Relaxed structures: P42/mnm RuIn3(101) on Pnma P2O5(100)

1 cell of RuIn3(101) on 2 of P2O5(100), with [010] along [001]; the film is strained by +1.2% and −3.3% in the plane and +0.5% along its normal. The learned potential PET-MAD placed the film on the substrate, for up to three pairs of terminations. DFT then relaxed up to 6 Å on each side of the interface, with the rest of the substrate held and the rest of the film rigid, and the same atoms of each slab alone.

The interface (60 In, 80 O, 32 P and 20 Ru atoms), relaxed in r2SCAN+rVV10:
192
Lattice="0 7.0947 0 -9.7751 0 0 0 0 60.48" pbc="T T F"
O -6.124 6.561 7.895
O -1.236 6.561 7.895
P -6.109 5.934 9.189
P -1.222 5.934 9.189
O -9.769 4.971 9.471
O -7.324 4.96 9.487
O -4.882 4.971 9.471
O -2.437 4.96 9.487
O -6.11 2.228 9.595
O -1.222 2.228 9.595
P -8.553 4.912 10.478
P -3.665 4.912 10.478
O -6.108 6.874 10.473
O -1.22 6.874 10.473
P -6.11 1.339 10.732
P -1.223 1.339 10.732
O -8.558 3.374 10.829
O -3.67 3.374 10.829
O -8.556 5.878 11.553
O -3.668 5.878 11.553
O -9.767 1.429 11.722
O -7.342 1.428 11.721
O -4.88 1.429 11.722
O -2.454 1.428 11.721
P -8.555 2.371 12.04
P -3.667 2.371 12.04
O -6.11 4.155 12.39
O -1.222 4.155 12.39
O -8.554 2.894 13.396
O -3.667 2.894 13.396
P -6.109 4.648 13.759
P -1.221 4.648 13.759
O -7.324 5.58 14.106
O -4.895 5.58 14.106
O -2.437 5.58 14.106
O -0.007 5.58 14.106
O -6.109 1.127 14.189
O -1.222 1.127 14.189
O -6.109 3.616 14.937
O -1.222 3.616 14.937
P -8.553 5.626 15.086
P -3.666 5.626 15.086
P -6.109 2.079 15.271
P -1.222 2.079 15.271
O -8.553 0.069 15.42
O -3.666 0.069 15.42
O -8.553 4.675 16.168
O -3.666 4.675 16.168
O -9.768 2.033 16.251
O -7.338 2.033 16.251
O -4.88 2.033 16.251
O -2.451 2.033 16.251
P -8.553 1.107 16.591
P -3.666 1.107 16.591
O -6.109 6.475 16.919
O -1.222 6.475 16.919
O -8.553 0.62 17.961
O -3.666 0.62 17.961
P -6.109 5.988 18.289
P -1.222 5.988 18.289
O -7.324 5.062 18.629
O -4.895 5.062 18.629
O -2.437 5.062 18.629
O -0.007 5.062 18.629
O -6.109 2.42 18.712
O -1.222 2.42 18.712
O -6.109 7.026 19.46
O -1.222 7.026 19.46
P -8.553 5.016 19.61
P -3.666 5.016 19.61
P -6.109 1.468 19.794
P -1.222 1.468 19.794
O -8.553 3.479 19.943
O -3.666 3.479 19.943
O -8.553 5.967 20.691
O -3.666 5.967 20.691
O -9.768 1.515 20.774
O -7.338 1.515 20.774
O -4.88 1.515 20.774
O -2.451 1.515 20.774
P -8.554 2.447 21.123
P -3.666 2.447 21.123
O -6.157 4.274 21.399
O -1.245 4.16 21.52
O -8.556 2.95 22.489
O -3.69 2.949 22.488
P -6.166 4.792 22.759
P -1.259 4.709 22.869
O -7.372 5.732 23.109
O -4.942 5.723 23.08
O -2.471 5.672 23.148
O -0.055 5.67 23.166
O -6.176 1.251 23.256
O -1.26 1.245 23.363
O -6.173 3.775 23.947
O -1.272 3.733 24.106
P -8.583 5.788 24.131
P -3.73 5.78 24.091
P -6.176 2.246 24.305
O -3.714 0.244 24.365
O -8.608 0.253 24.39
P -1.269 2.188 24.458
O -3.779 4.865 25.208
O -7.391 2.209 25.305
O -4.924 2.229 25.258
O -8.544 4.89 25.26
O -2.505 2.113 25.448
O -0.051 2.128 25.465
P -3.79 1.204 25.629
P -8.555 1.202 25.668
O -3.994 0.57 26.912
O -8.411 0.562 26.954
In -3.14 4.479 28.05
In -6.485 5.662 28.149
In -1.621 0.006 28.224
Ru -5.448 3.66 29.418
Ru -0.705 2.331 29.455
In -3.365 2.071 29.694
In -8.162 3.587 29.71
In -6.28 1.178 29.808
In -1.155 4.785 30.264
In -9.089 0.25 30.495
In -4.254 5.864 30.618
Ru -6.939 5.887 30.892
Ru -2.015 0.102 30.992
In -0.882 2.316 32.146
In -5.782 3.609 32.074
In -3.728 1.23 32.667
In -8.576 4.782 32.656
In -6.579 0.151 33.18
In -1.666 5.888 33.256
Ru -5.377 2.343 34.397
Ru -0.479 3.663 34.398
In -8.033 2.348 34.802
In -3.153 3.708 34.785
In -1.193 1.236 35.196
In -6.08 4.783 35.195
In -4.138 0.128 35.593
In -9.023 5.859 35.597
Ru -6.8 0.128 35.99
Ru -1.922 5.9 35.987
In -5.582 2.337 37.17
In -0.696 3.653 37.163
In -8.437 1.231 37.732
In -3.549 4.78 37.732
In -1.515 0.129 38.292
In -6.409 5.916 38.297
Ru -0.304 2.343 39.47
Ru -5.181 3.663 39.471
In -2.96 2.348 39.874
In -7.855 3.708 39.858
In -5.895 1.236 40.268
In -1.006 4.783 40.267
In -8.84 0.128 40.665
In -3.95 5.859 40.67
Ru -1.727 0.128 41.062
Ru -6.624 5.9 41.06
In -0.509 2.337 42.243
In -5.398 3.653 42.235
In -3.364 1.231 42.805
In -8.251 4.78 42.805
In -6.217 0.129 43.364
In -1.336 5.916 43.369
Ru -5.006 2.343 44.542
Ru -0.108 3.663 44.543
In -7.662 2.348 44.946
In -2.782 3.708 44.93
In -0.822 1.236 45.341
In -5.709 4.783 45.34
In -3.767 0.128 45.737
In -8.652 5.859 45.742
Ru -6.429 0.128 46.135
Ru -1.551 5.9 46.132
In -5.211 2.337 47.315
In -0.325 3.653 47.307
In -8.06 1.239 47.905
In -3.177 4.781 47.867
In -1.145 0.057 48.427
In -6.055 5.907 48.38
Ru -4.876 3.666 49.534
Ru -9.759 2.352 49.565
In -2.659 2.344 49.836
In -7.614 3.767 50.048
In -5.679 1.274 50.497
In -0.711 4.749 50.711
In -3.634 5.811 50.826
In -8.552 0.033 50.863
Ru -6.267 5.869 51.004
Ru -1.496 0.171 51.081
In -0.37 2.223 52.359
In -5.345 3.787 52.431
In -3.44 1.322 52.683

The strained slab of P42/mnm RuIn3(101) alone (60 In and 20 Ru atoms), relaxed in r2SCAN+rVV10:
80
Lattice="0 7.0947 0 -9.7751 0 0 0 0 38.4" pbc="T T F"
In -3.571 4.879 6.805
In -1.891 0.273 7.088
In -6.616 5.882 7.125
Ru -0.815 2.421 8.398
Ru -5.615 3.81 8.374
In -3.473 2.333 8.627
In -8.319 3.731 8.607
In -6.418 1.315 8.782
In -1.391 4.917 8.992
In -9.265 0.313 9.408
In -4.411 5.979 9.614
Ru -2.178 0.231 9.915
Ru -7.101 5.999 9.855
In -5.965 3.718 11.022
In -1.033 2.458 11.058
In -3.888 1.357 11.59
In -8.783 4.894 11.561
In -6.755 0.262 12.123
In -1.841 5.979 12.159
Ru -5.556 2.448 13.326
Ru -0.658 3.768 13.327
In -8.212 2.453 13.731
In -3.332 3.812 13.714
In -1.373 1.341 14.125
In -6.259 4.888 14.124
In -4.318 0.233 14.522
In -9.202 5.964 14.527
Ru -6.979 0.233 14.919
Ru -2.101 6.005 14.917
In -5.761 2.442 16.1
In -0.875 3.758 16.091
In -8.616 1.336 16.661
In -3.729 4.885 16.662
In -1.694 0.234 17.221
In -6.589 6.021 17.226
Ru -0.483 2.448 18.399
Ru -5.36 3.768 18.4
In -3.139 2.453 18.803
In -8.034 3.812 18.787
In -6.075 1.341 19.197
In -1.186 4.888 19.196
In -9.02 0.233 19.594
In -4.129 5.964 19.599
Ru -1.906 0.233 19.991
Ru -6.803 6.005 19.989
In -0.688 2.442 21.172
In -5.577 3.758 21.164
In -3.543 1.336 21.734
In -8.431 4.885 21.734
In -6.396 0.234 22.293
In -1.516 6.021 22.298
Ru -5.185 2.448 23.471
Ru -0.287 3.768 23.472
In -7.841 2.453 23.875
In -2.961 3.812 23.859
In -1.002 1.341 24.27
In -5.888 4.888 24.269
In -3.947 0.233 24.666
In -8.831 5.964 24.671
Ru -6.608 0.233 25.064
Ru -1.73 6.005 25.061
In -5.391 2.442 26.244
In -0.504 3.758 26.236
In -8.239 1.344 26.835
In -3.357 4.886 26.796
In -6.234 6.012 27.309
In -1.324 0.162 27.356
Ru -0.163 2.457 28.494
Ru -5.055 3.771 28.463
In -2.839 2.449 28.765
In -7.794 3.872 28.977
In -5.858 1.379 29.426
In -0.89 4.854 29.64
In -8.732 0.138 29.792
In -3.813 5.916 29.755
Ru -6.447 5.974 29.933
Ru -1.675 0.276 30.01
In -0.549 2.328 31.288
In -5.524 3.892 31.36
In -3.619 1.427 31.612

The interface (60 In, 80 O, 32 P and 20 Ru atoms), relaxed in r2SCAN+rVV10:
192
Lattice="0 7.0947 0 -9.7751 0 0 0 0 60.48" pbc="T T F"
O -6.124 6.561 7.521
O -1.236 6.561 7.521
P -6.109 5.934 8.814
P -1.222 5.934 8.814
O -9.769 4.971 9.096
O -7.324 4.96 9.113
O -4.882 4.971 9.096
O -2.437 4.96 9.113
O -6.11 2.228 9.221
O -1.222 2.228 9.221
P -8.553 4.912 10.104
P -3.665 4.912 10.104
O -6.108 6.874 10.098
O -1.22 6.874 10.098
P -6.11 1.339 10.357
P -1.223 1.339 10.357
O -8.558 3.374 10.455
O -3.67 3.374 10.455
O -8.556 5.878 11.178
O -3.668 5.878 11.178
O -9.767 1.429 11.347
O -7.342 1.428 11.346
O -4.88 1.429 11.347
O -2.454 1.428 11.346
P -8.555 2.371 11.665
P -3.667 2.371 11.665
O -6.11 4.155 12.015
O -1.222 4.155 12.015
O -8.554 2.894 13.022
O -3.667 2.894 13.022
P -6.109 4.648 13.384
P -1.221 4.648 13.384
O -7.324 5.58 13.732
O -4.895 5.58 13.732
O -2.437 5.58 13.732
O -0.007 5.58 13.732
O -6.109 1.127 13.815
O -1.222 1.127 13.815
O -6.109 3.616 14.563
O -1.222 3.616 14.563
P -8.553 5.626 14.712
P -3.666 5.626 14.712
P -6.109 2.079 14.896
P -1.222 2.079 14.896
O -8.553 0.069 15.045
O -3.666 0.069 15.045
O -8.553 4.675 15.793
O -3.666 4.675 15.793
O -9.768 2.033 15.876
O -7.338 2.033 15.876
O -4.88 2.033 15.876
O -2.451 2.033 15.876
P -8.553 1.107 16.217
P -3.666 1.107 16.217
O -6.109 6.475 16.545
O -1.222 6.475 16.545
O -8.553 0.62 17.586
O -3.666 0.62 17.586
P -6.109 5.988 17.914
P -1.222 5.988 17.914
O -6.109 2.42 18.338
O -1.222 2.42 18.338
O -7.324 5.062 18.255
O -4.895 5.062 18.255
O -2.437 5.062 18.255
O -0.007 5.062 18.255
O -6.109 7.026 19.086
O -1.222 7.026 19.086
P -8.553 5.016 19.235
P -3.666 5.016 19.235
P -6.109 1.468 19.419
P -1.222 1.468 19.419
O -8.553 3.479 19.568
O -3.666 3.479 19.568
O -8.553 5.967 20.316
O -3.666 5.967 20.316
O -9.768 1.515 20.399
O -7.338 1.515 20.399
O -4.88 1.515 20.399
O -2.451 1.515 20.399
P -8.553 2.447 20.747
P -3.665 2.447 20.747
O -6.101 4.256 21.006
O -1.218 4.155 21.139
O -8.537 2.948 22.113
O -3.669 2.949 22.113
P -6.089 4.779 22.365
P -1.204 4.696 22.49
O -7.311 5.695 22.716
O -4.885 5.744 22.677
O -9.771 5.654 22.778
O -2.408 5.664 22.792
O -6.063 1.237 22.878
O -1.212 1.226 22.971
O -6.041 3.764 23.554
O -1.188 3.714 23.722
P -8.519 5.78 23.734
P -3.687 5.767 23.709
P -6.081 2.235 23.923
O -8.535 0.246 23.965
O -3.656 0.215 24.043
P -1.198 2.165 24.069
O -7.356 2.257 24.84
O -3.778 4.819 24.796
O -8.481 4.897 24.877
O -4.891 2.165 24.958
O -9.764 2.065 25.083
O -2.437 2.118 25.051
P -8.447 1.188 25.252
P -3.694 1.19 25.304
O -8.181 0.533 26.506
O -3.777 0.587 26.612
In -0.693 4.955 27.547
In -3.631 4.825 27.606
In -0.842 0.815 28.272
In -7.658 4.434 29.316
Ru -0.129 3.133 29.444
Ru -5.075 4.509 29.722
In -2.78 2.955 29.824
In -5.729 1.893 29.891
In -8.444 0.932 30.443
In -3.611 6.733 30.357
In -0.754 5.479 30.487
Ru -6.223 6.451 30.877
Ru -1.396 0.85 31.023
In -0.147 3.003 32.19
In -5.084 4.35 32.296
In -7.947 5.498 32.634
In -3.01 1.906 32.774
In -5.904 0.842 33.209
In -0.977 6.623 33.329
Ru -4.648 3.037 34.472
Ru -9.525 4.357 34.473
In -7.303 3.042 34.876
In -2.424 4.402 34.86
In -0.464 1.93 35.27
In -5.35 5.478 35.269
In -3.409 0.822 35.667
In -8.294 6.553 35.672
Ru -6.07 0.822 36.064
Ru -1.193 6.594 36.062
In -4.853 3.031 37.245
In -9.742 4.348 37.237
In -7.707 1.925 37.807
In -2.82 5.474 37.807
In -0.786 0.824 38.366
In -5.68 6.61 38.371
Ru -9.35 3.037 39.544
Ru -4.452 4.357 39.545
In -2.231 3.042 39.949
In -7.126 4.402 39.932
In -5.166 1.93 40.343
In -0.277 5.478 40.342
In -8.111 0.822 40.739
In -3.221 6.553 40.744
Ru -0.997 0.822 41.137
Ru -5.895 6.594 41.134
In -9.555 3.031 42.317
In -4.668 4.348 42.309
In -2.634 1.925 42.879
In -7.522 5.474 42.879
In -5.488 0.824 43.438
In -0.607 6.61 43.443
Ru -4.277 3.037 44.617
Ru -9.154 4.357 44.617
In -6.933 3.042 45.021
In -2.053 4.402 45.004
In -0.093 1.93 45.415
In -4.979 5.478 45.414
In -3.038 0.822 45.812
In -7.923 6.553 45.817
Ru -5.699 0.822 46.209
Ru -0.822 6.594 46.207
In -4.482 3.031 47.39
In -9.371 4.348 47.382
In -2.471 5.474 47.937
In -7.301 1.938 47.996
In -0.435 0.843 48.477
In -5.331 6.637 48.463
Ru -4.14 4.37 49.635
Ru -9.022 3.005 49.662
In -1.96 2.994 50.029
In -6.795 4.388 50.236
In -9.675 5.503 50.211
In -4.834 2.031 50.767
In -7.736 0.837 50.979
In -2.884 6.347 50.997
Ru -5.5 6.61 51.009
Ru -0.656 0.753 51.306
In -9.607 3.13 52.373
In -2.66 1.678 53.008
In -0.132 5.988 53.132

The strained slab of P42/mnm RuIn3(101) alone (60 In and 20 Ru atoms), relaxed in r2SCAN+rVV10:
80
Lattice="0 7.0947 0 -9.7751 0 0 0 0 40.32" pbc="T T F"
In -3.727 4.857 7.385
In -0.703 5.048 7.432
In -0.7 0.923 8.077
In -7.656 4.529 9.215
Ru -0.122 3.219 9.323
Ru -5.068 4.58 9.599
In -2.78 3.036 9.657
In -5.732 1.976 9.799
In -3.606 6.801 10.204
In -8.453 1.004 10.354
In -0.76 5.564 10.368
Ru -6.223 6.529 10.76
Ru -1.409 0.933 10.884
In -0.178 3.086 12.066
In -5.083 4.444 12.175
In -7.955 5.574 12.521
In -3.037 1.986 12.632
In -5.918 0.918 13.091
In -1.003 6.707 13.202
Ru -4.676 3.115 14.347
Ru -9.553 4.436 14.348
In -2.452 4.48 14.735
In -7.332 3.12 14.751
In -0.492 2.009 15.145
In -5.379 5.556 15.144
In -3.437 0.901 15.542
In -8.322 6.632 15.547
Ru -6.099 0.9 15.939
Ru -1.221 6.673 15.937
In -4.881 3.11 17.12
In -9.77 4.426 17.112
In -7.736 2.004 17.682
In -2.848 5.553 17.682
In -0.814 0.902 18.241
In -5.708 6.689 18.246
Ru -9.378 3.115 19.419
Ru -4.48 4.436 19.42
In -2.259 3.12 19.823
In -7.154 4.48 19.807
In -5.194 2.009 20.218
In -0.306 5.556 20.217
In -8.139 0.901 20.614
In -3.249 6.632 20.619
Ru -1.026 0.9 21.012
Ru -5.923 6.673 21.009
In -9.583 3.11 22.192
In -4.697 4.426 22.184
In -2.663 2.004 22.754
In -7.55 5.553 22.754
In -5.516 0.902 23.313
In -0.635 6.689 23.318
Ru -4.305 3.115 24.492
Ru -9.182 4.436 24.492
In -6.961 3.12 24.896
In -2.081 4.48 24.88
In -0.121 2.009 25.29
In -5.008 5.556 25.289
In -3.066 0.901 25.687
In -7.951 6.632 25.692
Ru -5.728 0.9 26.084
Ru -0.85 6.673 26.082
In -4.51 3.11 27.265
In -9.399 4.426 27.257
In -2.499 5.553 27.811
In -7.33 2.016 27.871
In -5.359 6.715 28.338
In -0.463 0.922 28.352
Ru -9.05 3.084 29.537
Ru -4.168 4.449 29.51
In -1.988 3.072 29.904
In -6.823 4.467 30.111
In -9.703 5.581 30.087
In -4.862 2.11 30.642
In -7.764 0.916 30.854
In -2.912 6.426 30.872
Ru -5.528 6.689 30.884
Ru -0.684 0.832 31.181
In -9.636 3.209 32.248
In -2.688 1.757 32.883
In -0.16 6.066 33.007

The interface (60 In, 80 O, 32 P and 20 Ru atoms), relaxed in r2SCAN+rVV10:
192
Lattice="0 7.0947 0 -9.7751 0 0 0 0 60.48" pbc="T T F"
O -6.124 6.561 7.709
O -1.236 6.561 7.709
P -6.109 5.934 9.003
P -1.222 5.934 9.003
O -9.769 4.971 9.285
O -7.324 4.96 9.302
O -4.882 4.971 9.285
O -2.437 4.96 9.302
O -6.11 2.228 9.409
O -1.222 2.228 9.409
P -8.553 4.912 10.292
P -3.665 4.912 10.292
O -6.108 6.874 10.287
O -1.22 6.874 10.287
P -6.11 1.339 10.546
P -1.223 1.339 10.546
O -8.558 3.374 10.643
O -3.67 3.374 10.643
O -8.556 5.878 11.367
O -3.668 5.878 11.367
O -9.767 1.429 11.536
O -7.342 1.428 11.535
O -4.88 1.429 11.536
O -2.454 1.428 11.535
P -8.555 2.371 11.854
P -3.667 2.371 11.854
O -6.11 4.155 12.204
O -1.222 4.155 12.204
O -8.554 2.894 13.21
O -3.667 2.894 13.21
P -6.109 4.648 13.573
P -1.221 4.648 13.573
O -7.324 5.58 13.92
O -4.895 5.58 13.92
O -2.437 5.58 13.92
O -0.007 5.58 13.92
O -6.109 1.127 14.003
O -1.222 1.127 14.003
O -6.109 3.616 14.752
O -1.222 3.616 14.752
P -8.553 5.626 14.901
P -3.666 5.626 14.901
P -6.109 2.079 15.085
P -1.222 2.079 15.085
O -8.553 0.069 15.234
O -3.666 0.069 15.234
O -8.553 4.675 15.982
O -3.666 4.675 15.982
O -9.768 2.033 16.065
O -7.338 2.033 16.065
O -4.88 2.033 16.065
O -2.451 2.033 16.065
P -8.553 1.107 16.405
P -3.666 1.107 16.405
O -6.109 6.475 16.733
O -1.222 6.475 16.733
O -8.553 0.62 17.775
O -3.666 0.62 17.775
P -6.109 5.988 18.103
P -1.222 5.988 18.103
O -7.324 5.062 18.444
O -4.895 5.062 18.444
O -2.437 5.062 18.444
O -0.007 5.062 18.444
O -6.109 2.42 18.527
O -1.222 2.42 18.527
O -6.109 7.026 19.275
O -1.222 7.026 19.275
P -8.553 5.016 19.424
P -3.666 5.016 19.424
P -6.109 1.468 19.608
P -1.222 1.468 19.608
O -8.553 3.479 19.757
O -3.666 3.479 19.757
O -8.553 5.967 20.505
O -3.666 5.967 20.505
O -9.768 1.515 20.588
O -7.338 1.515 20.588
O -4.88 1.515 20.588
O -2.451 1.515 20.588
P -8.553 2.446 20.936
P -3.665 2.445 20.935
O -6.121 4.181 21.261
O -1.211 4.166 21.271
O -8.55 2.937 22.307
O -3.665 2.94 22.304
P -6.105 4.695 22.623
P -1.216 4.686 22.631
O -4.892 5.638 22.931
O -2.428 5.63 22.943
O -7.315 5.637 22.966
O -0.006 5.635 22.953
O -6.092 1.182 23.093
O -1.223 1.184 23.11
O -6.077 3.686 23.825
O -1.216 3.684 23.841
P -8.553 5.726 23.944
P -3.664 5.716 23.926
O -8.559 0.187 24.21
O -3.662 0.183 24.172
P -6.098 2.147 24.169
P -1.235 2.146 24.188
O -7.352 2.129 25.124
O -8.561 4.826 25.074
O -3.67 4.818 25.055
O -4.906 2.063 25.2
O -2.465 2.097 25.174
O -0.025 2.08 25.205
P -3.667 1.107 25.471
P -8.543 1.163 25.475
O -3.654 0.434 26.744
O -8.49 0.487 26.755
In -7.491 4.489 28.002
In -0.669 3.135 28.416
Ru -8.093 2.003 28.659
In -5.416 2.1 28.732
Ru -3.198 3.496 28.781
In -7.077 6.827 29.695
In -2.113 5.625 29.759
In -4.981 4.759 30.171
In -0.025 0.743 30.253
In -2.879 1.963 30.842
In -7.775 3.312 30.93
Ru -1.69 6.882 32.038
Ru -6.587 5.556 32.075
In -9.251 5.519 32.471
In -4.361 6.911 32.473
In -2.432 4.432 32.84
In -7.307 0.891 32.859
In -0.478 1.98 33.225
In -5.352 3.368 33.191
Ru -3.138 1.999 33.633
Ru -8.036 3.322 33.63
In -6.81 5.568 34.805
In -1.921 6.885 34.813
In -4.776 0.896 35.375
In -9.663 4.441 35.375
In -7.629 1.998 35.935
In -2.748 3.306 35.94
Ru -1.52 5.558 37.114
Ru -6.418 6.879 37.113
In -4.194 5.514 37.501
In -9.074 6.874 37.517
In -2.234 0.891 37.911
In -7.12 4.438 37.91
In -5.179 1.999 38.308
In -0.289 3.363 38.313
Ru -7.841 1.999 38.705
Ru -2.963 3.322 38.703
In -1.737 5.568 39.878
In -6.623 6.885 39.886
In -9.478 0.896 40.448
In -4.59 4.441 40.448
In -2.556 1.998 41.007
In -7.45 3.306 41.012
Ru -6.222 5.558 42.186
Ru -1.345 6.879 42.185
In -8.896 5.514 42.573
In -4.001 6.874 42.589
In -6.936 0.891 42.984
In -2.047 4.438 42.983
In -0.106 1.999 43.38
In -4.991 3.363 43.385
Ru -2.768 1.999 43.778
Ru -7.665 3.322 43.775
In -6.439 5.568 44.95
In -1.55 6.885 44.958
In -4.405 0.896 45.52
In -9.292 4.441 45.52
In -7.258 1.998 46.079
In -2.377 3.306 46.084
Ru -1.149 5.558 47.258
Ru -6.047 6.879 47.258
In -3.832 5.533 47.66
In -8.731 6.917 47.685
In -1.848 0.887 48.046
In -6.761 4.447 48.036
In -4.827 1.996 48.442
In -9.709 3.387 48.464
Ru -7.496 2.024 48.808
Ru -2.616 3.336 48.832
In -6.293 6.867 49.955
In -1.443 5.54 50.067
In -9.096 1.145 50.725
In -4.228 4.277 50.703
In -2.302 1.876 51.026
In -7.043 3.354 51.137
Ru -1.097 6.997 52.119
Ru -5.994 5.584 52.161
In -8.67 5.65 52.497
In -3.561 6.468 52.727
In -6.46 0.986 52.858

The strained slab of P42/mnm RuIn3(101) alone (60 In and 20 Ru atoms), relaxed in r2SCAN+rVV10:
80
Lattice="0 7.0947 0 -9.7751 0 0 0 0 38.4" pbc="T T F"
In -7.609 4.468 6.761
In -0.705 2.907 6.943
In -5.37 2.027 7.32
Ru -8.054 1.993 7.456
Ru -3.181 3.435 7.479
In -7.052 6.83 8.445
In -2.044 5.485 8.551
In -4.969 4.656 8.919
In -0.031 0.723 8.966
In -2.865 1.957 9.58
In -7.774 3.298 9.686
Ru -6.564 5.543 10.803
Ru -1.672 6.867 10.779
In -9.228 5.519 11.226
In -4.341 6.899 11.202
In -7.284 0.88 11.604
In -2.416 4.427 11.621
In -5.337 3.356 11.946
In -0.458 1.965 11.967
Ru -3.12 1.991 12.382
Ru -8.017 3.313 12.379
In -6.791 5.56 13.554
In -1.902 6.876 13.562
In -4.757 0.887 14.124
In -9.645 4.433 14.124
In -7.61 1.989 14.683
In -2.73 3.298 14.688
Ru -1.501 5.55 15.862
Ru -6.399 6.871 15.861
In -4.175 5.506 16.249
In -9.055 6.866 16.266
In -2.216 0.882 16.66
In -7.102 4.43 16.659
In -5.161 1.991 17.057
In -0.27 3.354 17.062
Ru -7.822 1.991 17.454
Ru -2.944 3.313 17.452
In -1.718 5.56 18.627
In -6.604 6.876 18.635
In -9.459 0.887 19.197
In -4.572 4.433 19.197
In -2.537 1.989 19.756
In -7.432 3.298 19.761
Ru -6.203 5.55 20.935
Ru -1.326 6.871 20.934
In -8.877 5.506 21.322
In -3.982 6.866 21.338
In -6.918 0.882 21.732
In -2.029 4.43 21.732
In -0.088 1.991 22.129
In -4.972 3.354 22.134
Ru -2.749 1.991 22.526
Ru -7.646 3.313 22.524
In -6.42 5.56 23.699
In -1.532 6.876 23.707
In -4.386 0.887 24.269
In -9.274 4.433 24.269
In -7.239 1.989 24.828
In -2.359 3.298 24.833
Ru -1.13 5.55 26.007
Ru -6.028 6.871 26.006
In -3.813 5.525 26.408
In -8.712 6.909 26.434
In -1.829 0.878 26.794
In -6.742 4.439 26.785
In -4.808 1.987 27.191
In -9.69 3.379 27.213
Ru -7.478 2.015 27.557
Ru -2.597 3.327 27.58
In -6.275 6.858 28.703
In -1.425 5.531 28.816
In -9.077 1.137 29.474
In -4.21 4.269 29.452
In -2.283 1.868 29.774
In -7.025 3.346 29.886
Ru -5.975 5.576 30.91
Ru -1.078 6.988 30.868
In -8.652 5.642 31.246
In -3.542 6.459 31.476
In -6.442 0.977 31.607
